Relaxed surfaces of AuAlO2 (R-3m)

Miller indices refer to the conventional cell with roughly a = 2.9 Å, c = 17.8 Å. A slab's termination, or an adsorbate's site, needn't be the most stable one. Unless it was free, the lattice is the bulk crystal's, which may come from another functional.

A (01-12) slab (6 Al, 6 Au and 12 O atoms), relaxed in r2SCAN:
24
Lattice="2.9001 0 0 0 6.3372 0 0 0 27.4482" pbc="T T F"
O 0 3.054 7.2
Au 0 5.111 7.576
Al 1.45 2.108 7.788
O 0 0.817 8.138
O 1.45 2.343 9.614
Al 0 1.189 10.091
Au 1.45 4.394 10.088
O 1.45 0.075 10.625
O 0 1.643 11.964
Al 1.45 0.525 12.518
Au 0 3.685 12.512
O 0 5.726 13.062
O 1.45 0.976 14.386
Au 1.45 3.018 14.936
Al 0 6.178 14.931
O 1.45 5.059 15.485
O 0 0.29 16.824
Au 0 2.309 17.361
Al 1.45 5.514 17.357
O 0 4.359 17.834
O 1.45 5.886 19.31
Al 0 4.594 19.661
Au 1.45 1.592 19.872
O 1.45 3.649 20.248

A (01-15) slab (14 Al, 14 Au and 28 O atoms), relaxed in r2SCAN:
56
Lattice="2.9001 0 0 0 14.8161 0 0 0 28.7252" pbc="T T F"
Au 0 14.703 7.109
O 0 4.32 8.102
O 1.45 11.633 8.104
O 0 1.942 8.324
Al 1.45 3.201 8.378
O 1.45 9.271 8.378
Al 0 10.465 8.375
Au 0 6.077 9.123
Au 1.45 13.394 9.108
Al 0 1.583 10.193
O 1.45 2.847 10.204
Al 1.45 8.984 10.202
O 0 10.253 10.239
O 1.45 0.325 10.325
O 0 7.739 10.367
Au 1.45 4.611 11.301
Au 0 12.019 11.284
O 0 1.391 12.126
O 1.45 8.806 12.156
Al 1.45 0.17 12.275
Al 0 7.583 12.294
O 0 13.736 12.441
O 1.45 6.331 12.455
Au 0 3.138 13.327
Au 1.45 10.556 13.328
O 0 7.397 14.216
O 1.45 14.802 14.206
Al 1.45 6.145 14.363
Al 0 13.553 14.363
O 0 4.893 14.509
O 1.45 12.304 14.52
Au 1.45 1.734 15.397
Au 0 9.152 15.398
O 1.45 5.959 16.27
O 0 13.37 16.284
Al 0 4.707 16.431
Al 1.45 12.121 16.45
O 1.45 3.484 16.569
O 0 10.899 16.599
Au 0 0.271 17.441
Au 1.45 7.679 17.424
O 0 4.551 18.358
O 1.45 11.966 18.401
O 0 2.037 18.486
Al 1.45 3.306 18.523
O 1.45 9.443 18.521
Al 0 10.707 18.532
Au 0 6.213 19.602
Au 1.45 13.712 19.617
Al 0 1.826 20.35
O 1.45 3.019 20.347
Al 1.45 9.089 20.347
O 0 10.348 20.401
O 1.45 0.657 20.621
O 0 7.97 20.624
Au 0 12.403 21.616
